Relaxed structures: Sc4AsSe3

In Sc4AsSe3, every As atom was replaced by P or Bi. Each began in the structure of Sc4AsSe3, and the atoms and the lattice relaxed within its symmetry.

Sc4AsSe3 (I4/mmm), relaxed in r2SCAN (our DFT code):
{"group": "I4/mmm", "cell": {"a": 5.458, "c": 10.974}, "sites": [["As", "2a", 0, 0, 0], ["Sc", "4c", 0, 0.5, 0], ["Sc", "4e", 0, 0, 0.2393], ["Se", "2b", 0, 0, 0.5], ["Se", "4d", 0, 0.5, 0.25]]}

Sc4AsSe3 (I4/mmm), relaxed in PBEsol (our DFT code):
{"group": "I4/mmm", "cell": {"a": 5.395, "c": 10.827}, "sites": [["As", "2a", 0, 0, 0], ["Sc", "4c", 0, 0.5, 0], ["Sc", "4e", 0, 0, 0.2417], ["Se", "2b", 0, 0, 0.5], ["Se", "4d", 0, 0.5, 0.25]]}

Sc4AsSe3 (I4/mmm), relaxed in BEEF-vdW (VASP):
{"group": "I4/mmm", "cell": {"a": 5.491, "c": 11.067}, "sites": [["As", "2a", 0, 0, 0], ["Sc", "4c", 0, 0.5, 0], ["Sc", "4e", 0, 0, 0.2381], ["Se", "2b", 0, 0, 0.5], ["Se", "4d", 0, 0.5, 0.25]]}

Sc4AsSe3 (I4/mmm), relaxed in r2SCAN+D3(BJ)+SOC (our DFT code):
{"group": "I4/mmm", "cell": {"a": 5.423, "c": 10.898}, "sites": [["As", "2a", 0, 0, 0], ["Sc", "4c", 0, 0.5, 0], ["Sc", "4e", 0, 0, 0.2402], ["Se", "2b", 0, 0, 0.5], ["Se", "4d", 0, 0.5, 0.25]]}

Sc4AsSe3 (I4/mmm), relaxed in HSE06 (our DFT code):
{"group": "I4/mmm", "cell": {"a": 5.44, "c": 10.925}, "sites": [["As", "2a", 0, 0, 0], ["Sc", "4c", 0, 0.5, 0], ["Sc", "4e", 0, 0, 0.2392], ["Se", "2b", 0, 0, 0.5], ["Se", "4d", 0, 0.5, 0.25]]}

Sc4AsSe3 (I4/mmm), relaxed in HSE12s+SOC (our DFT code):
{"group": "I4/mmm", "cell": {"a": 5.438, "c": 10.916}, "sites": [["As", "2a", 0, 0, 0], ["Sc", "4c", 0, 0.5, 0], ["Sc", "4e", 0, 0, 0.2397], ["Se", "2b", 0, 0, 0.5], ["Se", "4d", 0, 0.5, 0.25]]}

Sc4AsSe3 (I4/mmm), relaxed in AM05 (SIESTA):
{"group": "I4/mmm", "cell": {"a": 5.404, "c": 10.853}, "sites": [["As", "2a", 0, 0, 0], ["Sc", "4c", 0, 0.5, 0], ["Sc", "4e", 0, 0, 0.2409], ["Se", "2b", 0, 0, 0.5], ["Se", "4d", 0, 0.5, 0.25]]}

Sc4PSe3 (I4/mmm), relaxed in PBEsol (our DFT code):
{"group": "I4/mmm", "cell": {"a": 5.346, "c": 10.791}, "sites": [["P", "2a", 0, 0, 0], ["Sc", "4c", 0, 0.5, 0], ["Sc", "4e", 0, 0, 0.2334], ["Se", "2b", 0, 0, 0.5], ["Se", "4d", 0, 0.5, 0.25]]}

Sc4PSe3 (I4/mmm), relaxed in BEEF-vdW (VASP):
{"group": "I4/mmm", "cell": {"a": 5.432, "c": 11.047}, "sites": [["P", "2a", 0, 0, 0], ["Sc", "4c", 0, 0.5, 0], ["Sc", "4e", 0, 0, 0.2286], ["Se", "2b", 0, 0, 0.5], ["Se", "4d", 0, 0.5, 0.25]]}

Sc4PSe3 (I4/mmm), relaxed in HSE12s+SOC (our DFT code):
{"group": "I4/mmm", "cell": {"a": 5.386, "c": 10.895}, "sites": [["P", "2a", 0, 0, 0], ["Sc", "4c", 0, 0.5, 0], ["Sc", "4e", 0, 0, 0.2305], ["Se", "2b", 0, 0, 0.5], ["Se", "4d", 0, 0.5, 0.25]]}

Sc4PSe3 (I4/mmm), relaxed in AM05 (SIESTA):
{"group": "I4/mmm", "cell": {"a": 5.353, "c": 10.817}, "sites": [["P", "2a", 0, 0, 0], ["Sc", "4c", 0, 0.5, 0], ["Sc", "4e", 0, 0, 0.2321], ["Se", "2b", 0, 0, 0.5], ["Se", "4d", 0, 0.5, 0.25]]}

Sc4BiSe3 (I4/mmm), relaxed in PBEsol (our DFT code):
{"group": "I4/mmm", "cell": {"a": 5.561, "c": 11.077}, "sites": [["Bi", "2a", 0, 0, 0], ["Sc", "4c", 0, 0.5, 0], ["Sc", "4e", 0, 0, 0.2634], ["Se", "2b", 0, 0, 0.5], ["Se", "4d", 0, 0.5, 0.25]]}

Sc4BiSe3 (I4/mmm), relaxed in BEEF-vdW (VASP):
{"group": "I4/mmm", "cell": {"a": 5.679, "c": 11.297}, "sites": [["Bi", "2a", 0, 0, 0], ["Sc", "4c", 0, 0.5, 0], ["Sc", "4e", 0, 0, 0.2636], ["Se", "2b", 0, 0, 0.5], ["Se", "4d", 0, 0.5, 0.25]]}

Sc4BiSe3 (I4/mmm), relaxed in r2SCAN+D3(BJ)+SOC (our DFT code):
{"group": "I4/mmm", "cell": {"a": 5.586, "c": 11.132}, "sites": [["Bi", "2a", 0, 0, 0], ["Sc", "4c", 0, 0.5, 0], ["Sc", "4e", 0, 0, 0.2628], ["Se", "2b", 0, 0, 0.5], ["Se", "4d", 0, 0.5, 0.25]]}

Sc4BiSe3 (I4/mmm), relaxed in HSE06 (our DFT code):
{"group": "I4/mmm", "cell": {"a": 5.61, "c": 11.153}, "sites": [["Bi", "2a", 0, 0, 0], ["Sc", "4c", 0, 0.5, 0], ["Sc", "4e", 0, 0, 0.2635], ["Se", "2b", 0, 0, 0.5], ["Se", "4d", 0, 0.5, 0.25]]}

Sc4BiSe3 (I4/mmm), relaxed in HSE12s+SOC (our DFT code):
{"group": "I4/mmm", "cell": {"a": 5.605, "c": 11.145}, "sites": [["Bi", "2a", 0, 0, 0], ["Sc", "4c", 0, 0.5, 0], ["Sc", "4e", 0, 0, 0.2634], ["Se", "2b", 0, 0, 0.5], ["Se", "4d", 0, 0.5, 0.25]]}

Sc4BiSe3 (I4/mmm), relaxed in AM05 (SIESTA):
{"group": "I4/mmm", "cell": {"a": 5.573, "c": 11.109}, "sites": [["Bi", "2a", 0, 0, 0], ["Sc", "4c", 0, 0.5, 0], ["Sc", "4e", 0, 0, 0.2634], ["Se", "2b", 0, 0, 0.5], ["Se", "4d", 0, 0.5, 0.25]]}

Sc4PSe3 (I4/mmm), held on the lattice of Sc4AsSe3, relaxed in r2SCAN (our DFT code):
{"group": "I4/mmm", "cell": {"a": 5.458, "c": 10.976}, "sites": [["P", "2a", 0, 0, 0], ["Sc", "4c", 0, 0.5, 0], ["Sc", "4e", 0, 0, 0.2306], ["Se", "2b", 0, 0, 0.5], ["Se", "4d", 0, 0.5, 0.25]]}

Sc4PSe3 (I4/mmm), held on the lattice of Sc4AsSe3, relaxed in PBEsol (our DFT code):
{"group": "I4/mmm", "cell": {"a": 5.395, "c": 10.827}, "sites": [["P", "2a", 0, 0, 0], ["Sc", "4c", 0, 0.5, 0], ["Sc", "4e", 0, 0, 0.2332], ["Se", "2b", 0, 0, 0.5], ["Se", "4d", 0, 0.5, 0.25]]}

Sc4PSe3 (I4/mmm), held on the lattice of Sc4AsSe3, relaxed in BEEF-vdW (VASP):
{"group": "I4/mmm", "cell": {"a": 5.491, "c": 11.067}, "sites": [["P", "2a", 0, 0, 0], ["Sc", "4c", 0, 0.5, 0], ["Sc", "4e", 0, 0, 0.2286], ["Se", "2b", 0, 0, 0.5], ["Se", "4d", 0, 0.5, 0.25]]}

Sc4PSe3 (I4/mmm), held on the lattice of Sc4AsSe3, relaxed in HSE12s+SOC (our DFT code):
{"group": "I4/mmm", "cell": {"a": 5.438, "c": 10.916}, "sites": [["P", "2a", 0, 0, 0], ["Sc", "4c", 0, 0.5, 0], ["Sc", "4e", 0, 0, 0.2304], ["Se", "2b", 0, 0, 0.5], ["Se", "4d", 0, 0.5, 0.25]]}

Sc4PSe3 (I4/mmm), held on the lattice of Sc4AsSe3, relaxed in AM05 (SIESTA):
{"group": "I4/mmm", "cell": {"a": 5.405, "c": 10.852}, "sites": [["P", "2a", 0, 0, 0], ["Sc", "4c", 0, 0.5, 0], ["Sc", "4e", 0, 0, 0.2319], ["Se", "2b", 0, 0, 0.5], ["Se", "4d", 0, 0.5, 0.25]]}
